Relaxed surfaces of Bi2CoTcO6 (C2/c)

Miller indices refer to the conventional cell with roughly a = 9.7 Å, b = 5.5 Å, c = 9.7 Å, beta = 108.0°. A slab's termination, or an adsorbate's site, needn't be the most stable one. Unless it was free, the lattice is the bulk crystal's, which may come from another functional.

A (111) slab (16 Bi, 8 Co, 48 O and 8 Tc atoms), relaxed in r2SCAN+U:
80
Lattice="11.1989 0 0 0.0714 11.3895 0 0 0 22.6811" pbc="T T F"
O 0.874 4.662 7.317
O 6.492 4.657 7.317
O 4.725 7.1 7.432
O 10.31 7.108 7.442
Bi 4.317 4.065 7.497
Bi 9.908 4.059 7.5
Bi 1.208 6.725 7.544
Bi 6.819 6.724 7.537
O 8.416 2.548 8.576
O 2.821 2.551 8.564
O 3.318 5.298 8.925
O 8.928 5.295 8.941
O 5.356 2.898 8.969
O 10.961 2.884 8.952
Co 1.49 3.987 9.187
Co 7.09 3.99 9.188
Tc 4.246 7.103 9.313
Tc 9.846 7.105 9.326
O 2.422 8.003 9.315
O 8.024 8.002 9.317
Tc 4.092 1.383 9.379
Tc 9.697 1.376 9.379
O 0.425 6.09 9.494
O 6.029 6.095 9.488
Co 1.434 9.919 9.572
Co 7.04 9.879 9.579
O 5.311 8.729 9.716
O 10.924 8.729 9.739
O 3.015 11.135 9.702
O 8.612 11.143 9.708
O 5.583 0.031 9.957
O 11.184 0.028 9.962
O 3.927 1.974 11.15
O 9.548 1.981 11.148
Bi 4.339 10.076 11.139
Bi 1.565 7.079 11.226
Bi 7.154 7.054 11.237
Bi 9.931 10.085 11.158
O 1.886 4.478 11.301
O 7.488 4.511 11.305
Bi 4.087 4.341 11.449
Bi 9.689 4.343 11.446
O 3.771 6.861 11.375
O 9.357 6.869 11.381
Bi 6.915 1.306 11.54
O 1.812 9.39 11.542
O 7.342 9.406 11.538
Bi 1.319 1.318 11.561
O 0.086 11.346 12.715
O 5.685 11.362 12.725
O 2.65 0.25 12.997
O 8.258 0.239 12.969
O 0.362 2.64 13.012
O 5.955 2.649 12.978
Co 4.224 1.511 13.109
Co 9.819 1.516 13.108
O 5.234 5.289 13.194
O 10.831 5.294 13.189
Tc 1.579 10.002 13.303
Tc 7.163 10.008 13.305
O 3.238 3.393 13.375
O 8.839 3.388 13.372
Tc 1.415 4.287 13.366
Tc 7.012 4.281 13.37
Co 4.167 7.397 13.494
Co 9.762 7.398 13.497
O 2.34 6.099 13.73
O 7.933 6.095 13.746
O 0.308 8.484 13.695
O 5.902 8.494 13.717
O 2.842 8.836 14.135
O 8.439 8.839 14.119
Bi 4.448 4.664 15.149
Bi 10.05 4.668 15.143
Bi 1.344 7.315 15.172
Bi 6.948 7.325 15.185
O 0.954 4.325 15.254
O 6.545 4.294 15.253
O 4.775 6.728 15.361
O 10.358 6.736 15.364

A (111) slab with CO added as an adsorbate (16 Bi, 1 C, 8 Co, 49 O and 8 Tc atoms, net moment 2 μB), relaxed in r2SCAN+U with the first 28 atoms held:
82
Lattice="11.1989 0 0 0.0714 11.3895 0 0 0 22.6811" pbc="T T F"
O 0.89 4.66 6.077
O 6.484 4.66 6.078
O 4.721 7.121 6.198
O 10.32 7.114 6.195
Bi 4.311 4.074 6.26
Bi 9.912 4.079 6.261
Bi 1.216 6.729 6.3
Bi 6.815 6.73 6.301
O 2.816 2.561 7.321
O 8.418 2.563 7.316
O 5.352 2.894 7.725
O 10.95 2.9 7.73
O 3.322 5.309 7.693
O 8.921 5.309 7.696
Co 1.491 3.994 7.949
Co 7.09 3.993 7.947
Tc 4.086 1.386 8.134
Tc 9.684 1.389 8.134
Tc 4.248 7.111 8.08
Tc 9.848 7.112 8.078
O 2.423 8.005 8.075
O 8.021 8.006 8.073
O 0.426 6.099 8.246
O 6.025 6.097 8.247
Co 1.424 9.916 8.324
Co 7.025 9.916 8.325
O 5.322 8.74 8.481
O 10.919 8.744 8.472
O 3 11.147 8.433
O 8.608 11.141 8.469
O 5.576 0.032 8.655
O 11.181 0.054 8.714
O 3.927 1.925 9.946
O 9.439 1.991 9.89
Bi 4.315 10.083 9.879
Bi 9.942 10.083 9.906
O 1.877 4.543 10.033
Bi 1.562 7.064 9.983
Bi 7.169 7.058 9.984
O 7.481 4.496 10.059
O 3.764 6.876 10.14
O 9.364 6.883 10.133
Bi 6.932 1.3 10.221
Bi 4.087 4.316 10.203
Bi 9.68 4.312 10.208
Bi 1.343 1.344 10.289
O 1.788 9.418 10.295
O 7.466 9.367 10.265
O 5.732 11.282 11.366
O 0.039 0.002 11.487
O 8.264 0.231 11.688
O 2.679 0.296 11.723
O 5.903 2.601 11.656
O 0.314 2.699 11.659
Co 4.275 1.454 11.91
Co 9.823 1.481 11.862
O 5.232 5.264 11.925
O 10.78 5.327 11.942
Tc 7.203 9.99 12.014
O 8.82 3.354 12.123
O 3.187 3.462 12.091
Tc 6.984 4.23 12.115
Tc 1.38 4.324 12.092
Tc 1.593 10.033 12.056
Co 4.164 7.422 12.229
Co 9.791 7.384 12.234
O 5.919 8.488 12.424
O 7.929 6.017 12.547
O 2.301 6.13 12.494
O 0.318 8.549 12.487
O 8.455 8.795 12.848
O 2.87 8.873 12.872
C 4.515 1.098 13.715
Bi 4.392 4.662 13.87
Bi 10.016 4.686 13.893
Bi 6.949 7.33 13.915
Bi 1.344 7.358 13.947
O 6.458 4.149 13.972
O 0.908 4.275 13.969
O 4.785 6.728 14.08
O 10.396 6.753 14.116
O 4.71 0.769 14.781

A (111) slab with CO added as an adsorbate (16 Bi, 1 C, 8 Co, 49 O and 8 Tc atoms), relaxed in r2SCAN+U with the first 28 atoms held:
82
Lattice="11.1989 0 0 0.0714 11.3895 0 0 0 22.6811" pbc="T T F"
O 0.89 4.66 6.077
O 6.484 4.66 6.078
O 4.721 7.121 6.198
O 10.32 7.114 6.195
Bi 4.311 4.074 6.26
Bi 9.912 4.079 6.261
Bi 1.216 6.729 6.3
Bi 6.815 6.73 6.301
O 2.816 2.561 7.321
O 8.418 2.563 7.316
O 5.352 2.894 7.725
O 10.95 2.9 7.73
O 3.322 5.309 7.693
O 8.921 5.309 7.696
Co 1.491 3.994 7.949
Co 7.09 3.993 7.947
Tc 4.086 1.386 8.134
Tc 9.684 1.389 8.134
Tc 4.248 7.111 8.08
Tc 9.848 7.112 8.078
O 2.423 8.005 8.075
O 8.021 8.006 8.073
O 0.426 6.099 8.246
O 6.025 6.097 8.247
Co 1.424 9.916 8.324
Co 7.025 9.916 8.325
O 5.322 8.74 8.481
O 10.919 8.744 8.472
O 3.004 11.14 8.45
O 8.608 11.141 8.451
O 5.578 0.037 8.694
O 11.177 0.046 8.709
O 3.878 1.941 9.919
O 9.445 2.001 9.89
Bi 4.321 10.082 9.896
Bi 9.925 10.075 9.892
Bi 1.582 7.06 9.988
Bi 7.161 7.062 9.981
O 1.9 4.495 10.054
O 7.495 4.541 10.052
O 3.774 6.899 10.139
O 9.365 6.882 10.139
Bi 4.11 4.269 10.211
Bi 9.69 4.329 10.193
Bi 1.348 1.315 10.275
Bi 6.917 1.316 10.251
O 1.813 9.394 10.288
O 7.417 9.402 10.284
O 0.091 11.348 11.468
O 5.696 11.354 11.455
O 5.911 2.696 11.606
O 2.665 0.236 11.704
O 8.249 0.266 11.719
O 0.342 2.642 11.703
Co 9.835 1.476 11.85
O 5.223 5.292 11.939
O 10.835 5.285 11.935
Co 4.226 1.48 12.018
Tc 1.574 10.002 12.046
Tc 7.189 10.017 12.04
O 3.234 3.369 12.115
O 8.828 3.387 12.11
Tc 1.406 4.271 12.106
Tc 6.999 4.275 12.108
Co 4.183 7.397 12.232
Co 9.775 7.39 12.232
O 0.314 8.488 12.448
O 2.344 6.07 12.511
O 7.928 6.068 12.54
O 5.915 8.516 12.461
O 2.849 8.832 12.867
O 8.46 8.833 12.851
C 4.622 0.986 13.896
Bi 4.42 4.68 13.888
Bi 10.031 4.658 13.882
Bi 1.35 7.319 13.927
Bi 6.963 7.359 13.935
O 0.923 4.247 13.985
O 6.487 4.171 13.971
O 4.809 6.74 14.108
O 10.383 6.726 14.101
O 4.975 0.489 14.848

A (111) slab with CO added as an adsorbate (16 Bi, 1 C, 8 Co, 49 O and 8 Tc atoms, net moment 2 μB), relaxed in r2SCAN+U with the first 28 atoms held:
82
Lattice="11.1989 0 0 0.0714 11.3895 0 0 0 22.6811" pbc="T T F"
O 0.89 4.66 6.077
O 6.484 4.66 6.078
O 4.721 7.121 6.198
O 10.32 7.114 6.195
Bi 4.311 4.074 6.26
Bi 9.912 4.079 6.261
Bi 1.216 6.729 6.3
Bi 6.815 6.73 6.301
O 2.816 2.561 7.321
O 8.418 2.563 7.316
O 5.352 2.894 7.725
O 10.95 2.9 7.73
O 3.322 5.309 7.693
O 8.921 5.309 7.696
Co 1.491 3.994 7.949
Co 7.09 3.993 7.947
Tc 4.086 1.386 8.134
Tc 9.684 1.389 8.134
Tc 4.248 7.111 8.08
Tc 9.848 7.112 8.078
O 2.423 8.005 8.075
O 8.021 8.006 8.073
O 0.426 6.099 8.246
O 6.025 6.097 8.247
Co 1.424 9.916 8.324
Co 7.025 9.916 8.325
O 5.322 8.74 8.481
O 10.919 8.744 8.472
O 3.013 11.146 8.441
O 8.614 11.141 8.468
O 11.181 0.05 8.743
O 5.583 0.058 8.729
O 3.802 1.98 9.897
O 9.566 1.981 9.912
Bi 4.261 10.064 9.915
Bi 9.956 10.074 9.908
O 7.497 4.509 10.016
Bi 7.141 7.09 9.961
Bi 1.569 7.231 10.031
O 1.859 4.292 10.067
Bi 9.686 4.338 10.123
O 3.783 6.905 10.128
O 9.354 6.866 10.132
Bi 4.07 4.28 10.188
Bi 6.955 1.277 10.259
O 1.826 9.422 10.277
O 7.449 9.399 10.282
Bi 1.355 1.278 10.354
O 5.723 11.357 11.492
O 5.907 2.67 11.59
O 0.147 11.243 11.592
O 2.724 0.21 11.686
O 8.296 0.237 11.728
Co 4.26 1.468 11.859
Co 9.874 1.45 11.89
O 0.408 2.567 11.926
O 10.828 5.246 11.894
O 5.236 5.288 11.919
Tc 7.203 10.001 12.042
O 8.826 3.367 12.065
Tc 1.429 4.274 12.079
Tc 7 4.262 12.059
O 3.258 3.383 12.155
Co 4.227 7.313 12.168
Co 9.755 7.383 12.158
O 0.397 8.317 12.348
Tc 1.632 9.984 12.256
O 2.362 6.094 12.382
O 5.947 8.477 12.431
O 7.953 6.025 12.523
O 3.022 8.921 12.65
O 8.477 8.816 12.842
Bi 9.959 4.603 13.795
O 6.529 4.165 13.94
Bi 4.463 4.641 13.887
Bi 1.179 7.033 13.93
Bi 6.979 7.327 13.917
O 0.95 4.616 14.004
O 4.819 6.714 14.075
O 10.229 6.691 14.064
C 1.389 10.632 14.053
O 1.232 11.085 15.1

A (111) slab with H2O added as an adsorbate (16 Bi, 8 Co, 2 H, 49 O and 8 Tc atoms, net moment 2 μB), relaxed in r2SCAN+U with the first 28 atoms held:
83
Lattice="11.1989 0 0 0.0714 11.3895 0 0 0 22.6811" pbc="T T F"
O 0.89 4.66 6.077
O 6.484 4.66 6.078
O 4.721 7.121 6.198
O 10.32 7.114 6.195
Bi 4.311 4.074 6.26
Bi 9.912 4.079 6.261
Bi 1.216 6.729 6.3
Bi 6.815 6.73 6.301
O 2.816 2.561 7.321
O 8.418 2.563 7.316
O 5.352 2.894 7.725
O 10.95 2.9 7.73
O 3.322 5.309 7.693
O 8.921 5.309 7.696
Co 1.491 3.994 7.949
Co 7.09 3.993 7.947
Tc 4.086 1.386 8.134
Tc 9.684 1.389 8.134
Tc 4.248 7.111 8.08
Tc 9.848 7.112 8.078
O 2.423 8.005 8.075
O 8.021 8.006 8.073
O 0.426 6.099 8.246
O 6.025 6.097 8.247
Co 1.424 9.916 8.324
Co 7.025 9.916 8.325
O 5.322 8.74 8.481
O 10.919 8.744 8.472
O 3 11.145 8.429
O 8.622 11.122 8.434
O 5.574 0.047 8.712
O 11.19 0.045 8.758
O 3.869 1.996 9.902
O 9.492 1.988 9.9
Bi 4.285 10.092 9.908
Bi 9.905 10.072 9.888
Bi 1.558 7.096 10.022
Bi 7.165 7.059 9.963
O 1.917 4.457 10.052
O 7.502 4.516 10.069
O 3.798 6.907 10.128
O 9.356 6.869 10.123
Bi 1.32 1.46 10.231
Bi 4.106 4.255 10.178
Bi 9.702 4.325 10.213
Bi 6.897 1.3 10.304
O 1.876 9.349 10.343
O 7.442 9.389 10.279
O 0.015 0.049 11.55
O 2.596 0.307 11.512
O 5.691 11.327 11.476
O 8.247 0.234 11.74
O 5.922 2.646 11.692
O 0.353 2.749 11.75
Co 9.818 1.496 11.889
Co 4.163 1.482 11.986
O 5.239 5.239 11.957
O 10.825 5.345 11.953
Tc 7.167 9.99 12.036
Tc 1.451 10.118 12.007
O 3.235 3.429 12.147
O 8.842 3.367 12.124
Tc 7.02 4.25 12.126
Tc 1.441 4.361 12.115
Co 4.346 7.095 12.084
Co 9.759 7.362 12.217
O 0.336 8.338 12.279
O 2.401 6.231 12.461
O 5.865 8.477 12.459
O 7.934 6.053 12.551
O 8.431 8.807 12.854
O 2.278 9.657 13.522
H 3.426 11.25 13.822
O 3.944 0.638 13.946
Bi 4.457 4.603 13.947
Bi 10.078 4.695 13.903
Bi 6.959 7.338 13.945
Bi 1.267 7.399 13.927
O 6.53 4.161 14.001
O 0.994 4.426 14.005
O 4.821 6.679 14.091
O 10.342 6.772 14.157
H 4.765 0.279 14.293

A (111) slab with H2O added as an adsorbate (16 Bi, 8 Co, 2 H, 49 O and 8 Tc atoms, net moment 2 μB), relaxed in r2SCAN+U with the first 28 atoms held:
83
Lattice="11.1989 0 0 0.0714 11.3895 0 0 0 22.6811" pbc="T T F"
O 0.89 4.66 6.077
O 6.484 4.66 6.078
O 4.721 7.121 6.198
O 10.32 7.114 6.195
Bi 4.311 4.074 6.26
Bi 9.912 4.079 6.261
Bi 1.216 6.729 6.3
Bi 6.815 6.73 6.301
O 2.816 2.561 7.321
O 8.418 2.563 7.316
O 5.352 2.894 7.725
O 10.95 2.9 7.73
O 3.322 5.309 7.693
O 8.921 5.309 7.696
Co 1.491 3.994 7.949
Co 7.09 3.993 7.947
Tc 4.086 1.386 8.134
Tc 9.684 1.389 8.134
Tc 4.248 7.111 8.08
Tc 9.848 7.112 8.078
O 2.423 8.005 8.075
O 8.021 8.006 8.073
O 0.426 6.099 8.246
O 6.025 6.097 8.247
Co 1.424 9.916 8.324
Co 7.025 9.916 8.325
O 5.322 8.74 8.481
O 10.919 8.744 8.472
O 2.999 11.149 8.423
O 8.62 11.126 8.446
O 5.574 0.048 8.704
O 11.192 0.048 8.757
O 3.888 1.997 9.913
O 9.504 1.981 9.904
Bi 4.281 10.098 9.91
Bi 9.915 10.078 9.891
O 1.903 4.46 10.041
Bi 1.546 7.102 10.02
Bi 7.165 7.059 9.961
O 7.499 4.492 10.064
O 3.792 6.882 10.124
O 9.356 6.861 10.121
Bi 1.319 1.467 10.241
Bi 4.09 4.288 10.164
Bi 9.698 4.324 10.209
Bi 6.922 1.286 10.304
O 1.861 9.349 10.339
O 7.465 9.375 10.276
O 5.719 11.286 11.441
O 2.616 0.3 11.483
O 0.022 0.06 11.556
O 8.263 0.219 11.738
O 5.942 2.599 11.743
O 0.362 2.752 11.771
Co 4.223 1.483 11.921
Co 9.824 1.502 11.906
O 5.255 5.234 11.941
O 10.811 5.349 11.951
Tc 7.187 9.966 12.035
Tc 1.454 10.122 12.006
O 8.847 3.36 12.126
O 3.234 3.49 12.141
Tc 7.021 4.238 12.123
Tc 1.437 4.381 12.109
Co 4.339 7.085 12.084
Co 9.761 7.356 12.216
O 0.327 8.351 12.287
O 2.387 6.256 12.444
O 7.938 6.038 12.537
O 5.877 8.457 12.452
O 8.438 8.791 12.874
O 2.293 9.662 13.515
H 3.433 11.299 13.764
O 3.991 0.657 13.888
Bi 4.453 4.579 13.935
Bi 10.08 4.693 13.902
Bi 6.952 7.304 13.941
Bi 1.262 7.404 13.928
O 6.536 4.176 13.999
O 1.001 4.458 14.002
H 4.82 0.23 14.127
O 4.805 6.662 14.078
O 10.336 6.769 14.159

A (111) slab with H2O added as an adsorbate (16 Bi, 8 Co, 2 H, 49 O and 8 Tc atoms), relaxed in r2SCAN+U with the first 28 atoms held:
83
Lattice="11.1989 0 0 0.0714 11.3895 0 0 0 22.6811" pbc="T T F"
O 0.89 4.66 6.077
O 6.484 4.66 6.078
O 4.721 7.121 6.198
O 10.32 7.114 6.195
Bi 4.311 4.074 6.26
Bi 9.912 4.079 6.261
Bi 1.216 6.729 6.3
Bi 6.815 6.73 6.301
O 2.816 2.561 7.321
O 8.418 2.563 7.316
O 5.352 2.894 7.725
O 10.95 2.9 7.73
O 3.322 5.309 7.693
O 8.921 5.309 7.696
Co 1.491 3.994 7.949
Co 7.09 3.993 7.947
Tc 4.086 1.386 8.134
Tc 9.684 1.389 8.134
Tc 4.248 7.111 8.08
Tc 9.848 7.112 8.078
O 2.423 8.005 8.075
O 8.021 8.006 8.073
O 0.426 6.099 8.246
O 6.025 6.097 8.247
Co 1.424 9.916 8.324
Co 7.025 9.916 8.325
O 5.322 8.74 8.481
O 10.919 8.744 8.472
O 3 11.143 8.45
O 8.609 11.143 8.456
O 5.573 0.03 8.661
O 11.175 0.049 8.714
O 3.844 1.945 9.911
O 9.439 2.011 9.885
Bi 4.318 10.083 9.894
Bi 9.935 10.076 9.903
Bi 1.582 7.065 9.986
Bi 7.161 7.067 9.977
O 1.893 4.502 10.058
O 7.505 4.586 10.08
O 3.775 6.907 10.141
Bi 6.941 1.296 10.186
Bi 4.106 4.266 10.209
Bi 9.695 4.337 10.203
O 9.364 6.887 10.15
Bi 1.357 1.309 10.301
O 1.796 9.397 10.294
O 7.449 9.397 10.274
O 5.717 11.335 11.389
O 5.909 2.711 11.481
O 0.091 11.352 11.489
O 8.258 0.266 11.694
O 0.329 2.657 11.693
O 2.66 0.24 11.757
Co 9.829 1.483 11.849
O 5.226 5.291 11.94
O 10.817 5.299 11.946
Co 4.269 1.477 11.982
Tc 7.185 10.035 12.017
O 3.225 3.395 12.128
O 8.815 3.377 12.111
Tc 6.977 4.248 12.099
Tc 1.393 4.28 12.108
Tc 1.584 10.008 12.056
Co 4.196 7.418 12.229
Co 9.779 7.397 12.245
O 5.917 8.529 12.436
O 2.359 6.064 12.539
O 0.318 8.485 12.458
O 7.915 6.005 12.67
O 8.456 8.831 12.837
O 2.855 8.826 12.867
O 5.192 1.48 13.918
O 6.337 3.896 13.925
Bi 4.331 4.71 13.86
Bi 10.008 4.675 13.889
Bi 1.35 7.333 13.938
Bi 6.968 7.421 13.949
H 5.746 2.32 13.98
O 0.906 4.245 13.984
O 4.847 6.747 14.099
O 10.388 6.737 14.119
H 4.707 1.397 14.744

A (111) slab with H2O added as an adsorbate (16 Bi, 8 Co, 2 H, 49 O and 8 Tc atoms), relaxed in r2SCAN+U with the first 28 atoms held:
83
Lattice="11.1989 0 0 0.0714 11.3895 0 0 0 22.6811" pbc="T T F"
O 0.89 4.66 6.077
O 6.484 4.66 6.078
O 4.721 7.121 6.198
O 10.32 7.114 6.195
Bi 4.311 4.074 6.26
Bi 9.912 4.079 6.261
Bi 1.216 6.729 6.3
Bi 6.815 6.73 6.301
O 2.816 2.561 7.321
O 8.418 2.563 7.316
O 5.352 2.894 7.725
O 10.95 2.9 7.73
O 3.322 5.309 7.693
O 8.921 5.309 7.696
Co 1.491 3.994 7.949
Co 7.09 3.993 7.947
Tc 4.086 1.386 8.134
Tc 9.684 1.389 8.134
Tc 4.248 7.111 8.08
Tc 9.848 7.112 8.078
O 2.423 8.005 8.075
O 8.021 8.006 8.073
O 0.426 6.099 8.246
O 6.025 6.097 8.247
Co 1.424 9.916 8.324
Co 7.025 9.916 8.325
O 5.322 8.74 8.481
O 10.919 8.744 8.472
O 2.997 11.147 8.445
O 8.611 11.14 8.456
O 5.57 0.027 8.64
O 11.178 0.055 8.717
O 3.855 1.936 9.923
O 9.438 2.007 9.886
Bi 4.317 10.082 9.885
Bi 9.941 10.078 9.907
Bi 1.572 7.07 9.983
Bi 7.163 7.064 9.978
O 1.878 4.516 10.051
O 7.499 4.58 10.084
O 3.768 6.89 10.14
O 9.364 6.886 10.149
Bi 6.953 1.284 10.171
Bi 4.088 4.291 10.21
Bi 9.688 4.335 10.209
Bi 1.349 1.321 10.316
O 1.786 9.403 10.295
O 7.471 9.384 10.266
O 5.743 11.299 11.349
O 5.916 2.678 11.487
O 0.091 11.364 11.495
O 8.265 0.255 11.687
O 0.315 2.677 11.689
O 2.659 0.259 11.772
Co 4.298 1.461 11.921
Co 9.823 1.488 11.857
O 5.226 5.285 11.935
O 10.789 5.316 11.95
Tc 7.196 10.021 12.006
O 3.2 3.442 12.127
O 8.806 3.367 12.117
Tc 6.963 4.233 12.1
Tc 1.377 4.304 12.108
Tc 1.587 10.019 12.057
Co 4.19 7.428 12.228
Co 9.784 7.397 12.244
O 5.925 8.515 12.421
O 2.342 6.085 12.54
O 0.318 8.501 12.466
O 7.909 5.983 12.684
O 8.46 8.816 12.841
O 2.859 8.84 12.868
O 5.142 1.483 13.873
H 5.707 2.322 13.941
O 6.303 3.871 13.92
Bi 4.306 4.712 13.854
Bi 9.993 4.688 13.892
Bi 1.342 7.349 13.946
Bi 6.963 7.414 13.947
O 0.893 4.264 13.983
O 4.839 6.748 14.091
O 10.386 6.748 14.126
H 4.594 1.44 14.661

A (111) slab with H2O added as an adsorbate (16 Bi, 8 Co, 2 H, 49 O and 8 Tc atoms, net moment 2 μB), relaxed in r2SCAN+U with the first 28 atoms held:
83
Lattice="11.1989 0 0 0.0714 11.3895 0 0 0 22.6811" pbc="T T F"
O 0.89 4.66 6.077
O 6.484 4.66 6.078
O 4.721 7.121 6.198
O 10.32 7.114 6.195
Bi 4.311 4.074 6.26
Bi 9.912 4.079 6.261
Bi 1.216 6.729 6.3
Bi 6.815 6.73 6.301
O 2.816 2.561 7.321
O 8.418 2.563 7.316
O 5.352 2.894 7.725
O 10.95 2.9 7.73
O 3.322 5.309 7.693
O 8.921 5.309 7.696
Co 1.491 3.994 7.949
Co 7.09 3.993 7.947
Tc 4.086 1.386 8.134
Tc 9.684 1.389 8.134
Tc 4.248 7.111 8.08
Tc 9.848 7.112 8.078
O 2.423 8.005 8.075
O 8.021 8.006 8.073
O 0.426 6.099 8.246
O 6.025 6.097 8.247
Co 1.424 9.916 8.324
Co 7.025 9.916 8.325
O 5.322 8.74 8.481
O 10.919 8.744 8.472
O 8.613 11.137 8.467
O 2.99 11.156 8.455
O 5.563 0.02 8.639
O 11.182 0.057 8.719
O 3.896 1.927 9.946
O 9.426 2 9.882
Bi 4.317 10.097 9.907
Bi 9.955 10.086 9.92
O 1.859 4.557 10.006
Bi 1.557 7.082 9.977
Bi 7.172 7.097 9.973
O 7.508 4.545 10.096
O 3.768 6.843 10.143
O 9.36 6.886 10.137
Bi 6.948 1.246 10.188
Bi 4.073 4.344 10.156
Bi 9.725 4.315 10.2
Bi 1.381 1.321 10.302
O 1.774 9.414 10.306
O 7.491 9.366 10.263
O 5.763 11.255 11.35
O 5.955 2.637 11.524
O 0.114 11.388 11.499
O 0.297 2.725 11.612
O 8.287 0.215 11.69
O 2.682 0.275 11.753
Co 9.834 1.481 11.846
Co 4.291 1.563 11.863
O 5.25 5.182 11.945
O 10.747 5.351 11.944
O 3.148 3.523 12.047
Tc 7.008 4.205 12.033
Tc 7.205 9.986 12.015
O 8.838 3.345 12.108
Tc 1.343 4.35 12.063
Tc 1.608 10.039 12.072
Co 4.167 7.398 12.265
Co 9.797 7.409 12.273
O 5.917 8.471 12.412
O 2.323 6.114 12.534
O 0.324 8.532 12.5
O 7.907 5.923 12.72
O 8.449 8.773 12.85
O 2.871 8.852 12.887
O 4.605 1.767 13.717
Bi 4.233 4.526 13.8
O 0.893 4.263 13.941
Bi 9.991 4.699 13.898
H 6.188 2.863 14.035
O 6.414 3.816 13.984
Bi 1.354 7.369 13.966
Bi 6.899 7.353 13.959
O 4.831 6.623 14.065
O 10.406 6.749 14.144
H 3.967 1.253 14.221

A (111) slab with H2O added as an adsorbate (16 Bi, 8 Co, 2 H, 49 O and 8 Tc atoms), relaxed in r2SCAN+U with the first 28 atoms held:
83
Lattice="11.1989 0 0 0.0714 11.3895 0 0 0 22.6811" pbc="T T F"
O 0.89 4.66 6.077
O 6.484 4.66 6.078
O 4.721 7.121 6.198
O 10.32 7.114 6.195
Bi 4.311 4.074 6.26
Bi 9.912 4.079 6.261
Bi 1.216 6.729 6.3
Bi 6.815 6.73 6.301
O 2.816 2.561 7.321
O 8.418 2.563 7.316
O 5.352 2.894 7.725
O 10.95 2.9 7.73
O 3.322 5.309 7.693
O 8.921 5.309 7.696
Co 1.491 3.994 7.949
Co 7.09 3.993 7.947
Tc 4.086 1.386 8.134
Tc 9.684 1.389 8.134
Tc 4.248 7.111 8.08
Tc 9.848 7.112 8.078
O 2.423 8.005 8.075
O 8.021 8.006 8.073
O 0.426 6.099 8.246
O 6.025 6.097 8.247
Co 1.424 9.916 8.324
Co 7.025 9.916 8.325
O 5.322 8.74 8.481
O 10.919 8.744 8.472
O 8.618 11.133 8.448
O 2.994 11.149 8.466
O 5.567 0.018 8.671
O 11.183 0.057 8.725
O 3.913 1.932 9.925
O 9.409 2.013 9.879
Bi 4.319 10.09 9.91
Bi 9.939 10.081 9.905
O 1.879 4.519 10.02
Bi 1.58 7.072 9.982
Bi 7.161 7.1 9.973
O 7.505 4.554 10.091
O 3.777 6.881 10.147
O 9.354 6.887 10.139
Bi 6.928 1.281 10.216
Bi 4.087 4.268 10.179
Bi 9.724 4.326 10.196
Bi 1.395 1.299 10.304
O 1.793 9.394 10.295
O 7.437 9.398 10.274
O 5.719 11.327 11.435
O 0.105 11.361 11.492
O 0.308 2.689 11.622
O 5.995 2.663 11.588
O 2.674 0.213 11.743
O 8.273 0.244 11.692
Co 9.838 1.477 11.829
O 10.787 5.33 11.942
Tc 7.024 4.248 12.042
O 5.244 5.196 11.951
Tc 7.201 10.009 12.035
Co 4.328 1.413 12.126
O 3.172 3.439 12.07
O 8.849 3.378 12.106
Tc 1.364 4.309 12.07
Tc 1.58 10.001 12.061
Co 4.185 7.384 12.247
Co 9.775 7.385 12.272
O 5.916 8.508 12.44
O 2.349 6.063 12.545
O 0.315 8.482 12.474
O 7.917 6.003 12.667
O 8.459 8.82 12.845
O 2.855 8.817 12.872
Bi 4.251 4.547 13.811
Bi 10.014 4.676 13.898
O 4.67 1.978 13.997
O 6.478 3.961 14.019
O 0.905 4.225 13.951
Bi 1.361 7.34 13.952
Bi 6.901 7.371 13.967
O 4.845 6.661 14.068
O 10.407 6.728 14.144
H 6.278 3.012 14.162
H 4.05 1.599 14.625

A (111) slab with H2O added as an adsorbate (16 Bi, 8 Co, 2 H, 49 O and 8 Tc atoms), relaxed in r2SCAN+U with the first 28 atoms held:
83
Lattice="11.1989 0 0 0.0714 11.3895 0 0 0 22.6811" pbc="T T F"
O 0.89 4.66 6.077
O 6.484 4.66 6.078
O 4.721 7.121 6.198
O 10.32 7.114 6.195
Bi 4.311 4.074 6.26
Bi 9.912 4.079 6.261
Bi 1.216 6.729 6.3
Bi 6.815 6.73 6.301
O 2.816 2.561 7.321
O 8.418 2.563 7.316
O 5.352 2.894 7.725
O 10.95 2.9 7.73
O 3.322 5.309 7.693
O 8.921 5.309 7.696
Co 1.491 3.994 7.949
Co 7.09 3.993 7.947
Tc 4.086 1.386 8.134
Tc 9.684 1.389 8.134
Tc 4.248 7.111 8.08
Tc 9.848 7.112 8.078
O 2.423 8.005 8.075
O 8.021 8.006 8.073
O 0.426 6.099 8.246
O 6.025 6.097 8.247
Co 1.424 9.916 8.324
Co 7.025 9.916 8.325
O 5.322 8.74 8.481
O 10.919 8.744 8.472
O 3.004 11.144 8.463
O 8.601 11.147 8.461
O 5.575 0.044 8.716
O 11.172 0.04 8.702
O 3.842 1.999 9.891
O 9.477 2.002 9.895
Bi 4.312 10.071 9.904
Bi 9.926 10.077 9.895
O 7.495 4.518 10.047
Bi 1.566 7.115 9.995
Bi 7.16 7.069 9.984
O 1.889 4.451 10.062
O 3.766 6.879 10.138
O 9.365 6.871 10.137
Bi 4.083 4.325 10.196
Bi 9.69 4.343 10.186
Bi 1.339 1.325 10.268
Bi 6.942 1.312 10.279
O 1.825 9.386 10.291
O 7.411 9.399 10.291
O 0.086 11.344 11.459
O 5.691 11.357 11.48
O 2.663 0.256 11.696
O 8.264 0.253 11.72
O 5.948 2.651 11.692
Co 4.25 1.482 11.848
O 0.382 2.588 11.784
Co 9.84 1.48 11.858
O 5.235 5.292 11.938
O 10.847 5.261 11.937
O 3.255 3.37 12.134
O 8.84 3.388 12.108
Tc 1.42 4.255 12.118
Tc 7.013 4.28 12.104
Tc 1.559 10.024 12.074
Tc 7.182 10.009 12.051
Co 4.178 7.396 12.234
Co 9.768 7.398 12.233
O 0.319 8.465 12.408
O 2.344 6.061 12.509
O 7.933 6.087 12.492
O 5.914 8.508 12.466
O 2.858 8.822 12.859
O 8.452 8.836 12.867
H 1.261 0.488 13.926
Bi 4.444 4.668 13.885
Bi 10.045 4.652 13.882
Bi 1.354 7.333 13.907
Bi 6.957 7.325 13.927
O 0.934 4.229 14.002
O 6.535 4.255 13.983
O 4.79 6.737 14.107
O 10.381 6.721 14.091
O 1.423 10.933 14.126
H 2.335 10.818 14.424
